Relaxed structures: I4/mcm CoSn2(100) on P21/c MoO2(10-1)

3 cells of CoSn2(100) on 4 of MoO2(10-1), with [001] along [101]; the film is strained by +3.1% and +2.8% in the plane and −1.4% along its normal. The learned potential PET-MAD placed the film on the substrate, for up to three pairs of terminations. DFT then relaxed up to 6 Å on each side of the interface, with the rest of the substrate held and the rest of the film rigid, and the same atoms of each slab alone.

The interface (24 Co, 40 Mo, 80 O and 48 Sn atoms), relaxed in r2SCAN+rVV10:
192
Lattice="0 5.5687 0 -19.4606 0 0 0 0 38.4" pbc="T T F"
O -16.958 3.88 6.545
O -12.093 3.88 6.545
O -7.228 3.88 6.545
O -2.363 3.88 6.545
O -16.457 1.195 6.843
O -11.591 1.195 6.843
O -6.726 1.195 6.843
O -1.861 1.195 6.843
Mo -17.015 5.237 7.864
Mo -12.15 5.237 7.864
Mo -7.285 5.237 7.864
Mo -2.42 5.237 7.864
Mo -16.96 2.646 8.01
Mo -12.094 2.646 8.01
Mo -7.229 2.646 8.01
Mo -2.364 2.646 8.01
O -18.116 1.166 8.736
O -13.25 1.166 8.736
O -8.385 1.166 8.736
O -3.52 1.166 8.736
O -18.16 3.983 8.9
O -13.294 3.983 8.9
O -8.429 3.983 8.9
O -3.564 3.983 8.9
O -15.675 5.324 9.161
O -10.809 5.324 9.161
O -5.944 5.324 9.161
O -1.079 5.324 9.161
O -15.594 2.633 9.286
O -10.729 2.633 9.286
O -5.864 2.633 9.286
O -0.999 2.633 9.286
Mo -19.45 1.041 10.271
Mo -14.585 1.041 10.271
Mo -9.72 1.041 10.271
Mo -4.855 1.041 10.271
Mo -14.636 4.136 10.392
Mo -9.771 4.136 10.392
Mo -4.906 4.136 10.392
Mo -0.041 4.136 10.392
O -18.491 2.561 11.25
O -13.626 2.561 11.25
O -8.761 2.561 11.25
O -3.896 2.561 11.25
O -18.378 5.424 11.41
O -13.513 5.424 11.41
O -8.648 5.424 11.41
O -3.783 5.424 11.41
O -15.973 1.197 11.589
O -11.107 1.197 11.589
O -6.242 1.197 11.589
O -1.377 1.197 11.589
O -16.06 4.048 11.747
O -11.195 4.048 11.747
O -6.33 4.048 11.747
O -1.464 4.048 11.747
Mo -17.066 2.472 12.65
Mo -12.201 2.472 12.65
Mo -7.336 2.472 12.65
Mo -2.471 2.472 12.65
Mo -16.99 0.005 12.813
Mo -12.125 0.005 12.813
Mo -7.26 0.005 12.813
Mo -2.395 0.005 12.813
O -17.977 3.993 13.67
O -13.127 3.999 13.707
O -8.271 3.998 13.72
O -3.385 3.997 13.707
O -18.102 1.288 13.828
O -13.236 1.292 13.863
O -8.377 1.292 13.871
O -3.498 1.289 13.866
O -15.665 2.62 14.038
O -5.935 2.627 14.031
O -1.062 2.628 13.994
O -10.816 2.627 14.057
O -0.947 5.496 14.144
O -15.555 5.511 14.18
O -10.705 5.508 14.207
O -5.818 5.503 14.177
Mo -19.397 3.911 15.014
Mo -14.565 3.918 15.081
Mo -9.718 3.922 15.094
Mo -4.829 3.921 15.054
Mo -4.898 1.452 15.224
Mo -0.018 1.454 15.17
Mo -14.63 1.457 15.252
Mo -9.781 1.457 15.264
O -18.45 5.439 16.055
O -18.36 2.702 16.223
O -13.605 5.437 16.161
O -8.73 5.428 16.16
O -3.848 5.429 16.152
O -13.514 2.733 16.311
O -8.632 2.736 16.314
O -3.765 2.728 16.295
O -16.018 4.122 16.361
O -6.208 4.125 16.436
O -1.322 4.104 16.372
O -11.118 4.133 16.48
O -1.365 1.356 16.622
O -15.977 1.38 16.736
O -6.237 1.369 16.707
O -11.129 1.383 16.775
Mo -2.464 5.37 17.403
Mo -2.376 2.917 17.516
Mo -17.172 5.384 17.451
Mo -12.297 5.406 17.538
Mo -7.382 5.372 17.459
Mo -17.057 2.985 17.601
Mo -7.274 2.962 17.601
Mo -12.176 3.003 17.696
O -17.735 1.33 18.65
O -18.163 4.205 18.647
O -7.856 1.319 18.689
O -2.846 1.307 18.683
O -12.98 1.359 18.689
O -13.297 4.211 18.823
O -8.274 4.181 18.803
O -3.121 4.174 18.841
Sn -15.347 4.105 19.597
Sn -10.201 3.979 19.839
Sn -4.631 3.989 20.331
Sn -1.73 1.221 20.58
Sn -14.058 1.308 20.551
Sn -8 1.208 20.756
Sn -17.928 1.258 20.783
Co -15.927 2.707 21.612
Co -15.908 5.467 21.603
Co -9.716 2.613 21.902
Co -9.746 5.4 21.877
Co -3.265 2.616 22.01
Co -3.271 5.396 22.012
Sn -11.864 1.238 22.383
Sn -5.442 1.217 22.358
Sn -1.175 4.006 22.615
Sn -7.739 4.017 22.691
Sn -14.16 4.061 22.81
Sn -17.565 4.091 23.13
Sn -11.026 4.017 23.61
Sn -15.277 1.277 23.692
Sn -4.548 4.009 23.732
Sn -8.699 1.219 23.835
Sn -1.99 1.222 23.782
Co -13.043 2.6 24.631
Co -6.585 2.605 24.627
Co -6.574 5.425 24.633
Co -13.021 5.471 24.632
Co -0.094 5.311 24.734
Co -0.133 2.711 24.766
Sn -17.425 1.233 25.723
Sn -10.938 1.233 25.723
Sn -4.451 1.233 25.723
Sn -15.262 4.027 25.724
Sn -8.775 4.027 25.724
Sn -2.288 4.027 25.724
Sn -14.184 1.235 26.738
Sn -7.698 1.235 26.738
Sn -1.211 1.235 26.738
Sn -18.504 4.024 26.739
Sn -12.017 4.024 26.739
Sn -5.53 4.024 26.739
Co -16.343 2.63 27.774
Co -9.856 2.63 27.774
Co -3.369 2.63 27.774
Co -16.345 5.415 27.772
Co -9.858 5.415 27.772
Co -3.371 5.415 27.772
Sn -18.411 1.239 28.72
Sn -11.924 1.239 28.72
Sn -5.437 1.239 28.72
Sn -14.275 4.023 28.718
Sn -7.788 4.023 28.718
Sn -1.301 4.023 28.718
Sn -15.28 1.24 30.07
Sn -8.794 1.24 30.07
Sn -2.307 1.24 30.07
Sn -17.408 4.024 30.064
Sn -10.921 4.024 30.064
Sn -4.434 4.024 30.064
Co -13.099 2.633 30.543
Co -6.612 2.633 30.543
Co -0.125 2.633 30.543
Co -13.1 5.415 30.543
Co -6.613 5.415 30.543
Co -0.127 5.415 30.543
Sn -17.909 1.24 31.865
Sn -11.422 1.24 31.865
Sn -4.935 1.24 31.865
Sn -14.772 4.022 31.864
Sn -8.286 4.022 31.864
Sn -1.799 4.022 31.864

The strained slab of I4/mcm CoSn2(100) alone (24 Co and 48 Sn atoms), relaxed in r2SCAN+rVV10:
72
Lattice="0 5.5687 0 -19.4606 0 0 0 0 25.6" pbc="T T F"
Sn -14.493 1.26 7.151
Sn -8.005 1.262 7.151
Sn -1.519 1.262 7.151
Sn -17.855 4.044 7.15
Sn -11.369 4.046 7.15
Sn -4.882 4.046 7.15
Co -16.175 2.653 8.462
Co -9.687 2.654 8.462
Co -3.2 2.654 8.462
Co -16.174 5.436 8.462
Co -9.688 5.438 8.462
Co -3.201 5.438 8.462
Sn -18.345 1.26 8.966
Sn -11.858 1.262 8.966
Sn -5.371 1.262 8.966
Sn -14.004 4.045 8.969
Sn -7.517 4.046 8.969
Sn -1.03 4.046 8.968
Sn -14.99 1.261 10.291
Sn -8.503 1.262 10.291
Sn -2.016 1.262 10.291
Sn -17.36 4.044 10.292
Sn -10.873 4.045 10.292
Sn -4.386 4.045 10.292
Co -19.419 2.653 11.229
Co -12.931 2.652 11.227
Co -6.444 2.652 11.227
Co -19.418 5.438 11.226
Co -12.932 5.437 11.228
Co -6.446 5.437 11.227
Sn -17.256 1.255 12.295
Sn -10.77 1.255 12.295
Sn -4.283 1.255 12.295
Sn -15.094 4.049 12.297
Sn -8.607 4.049 12.297
Sn -2.12 4.049 12.297
Sn -14.016 1.257 13.311
Sn -7.529 1.257 13.311
Sn -1.042 1.257 13.311
Sn -18.335 4.046 13.311
Sn -11.848 4.046 13.311
Sn -5.362 4.046 13.311
Co -16.175 2.652 14.347
Co -9.688 2.652 14.347
Co -3.201 2.652 14.347
Co -16.176 5.437 14.344
Co -9.689 5.437 14.344
Co -3.202 5.437 14.344
Sn -18.242 1.262 15.292
Sn -11.755 1.262 15.292
Sn -5.269 1.262 15.292
Sn -14.106 4.045 15.29
Sn -7.62 4.045 15.29
Sn -1.133 4.045 15.29
Sn -15.112 1.262 16.642
Sn -8.625 1.262 16.642
Sn -2.138 1.262 16.642
Sn -17.239 4.046 16.636
Sn -10.752 4.046 16.636
Sn -4.266 4.046 16.636
Co -19.417 2.655 17.115
Co -12.93 2.655 17.115
Co -6.443 2.655 17.115
Co -19.419 5.437 17.116
Co -12.932 5.437 17.116
Co -6.445 5.437 17.116
Sn -17.741 1.262 18.437
Sn -11.254 1.262 18.437
Sn -4.767 1.262 18.437
Sn -14.604 4.044 18.436
Sn -8.117 4.044 18.436
Sn -1.63 4.044 18.436
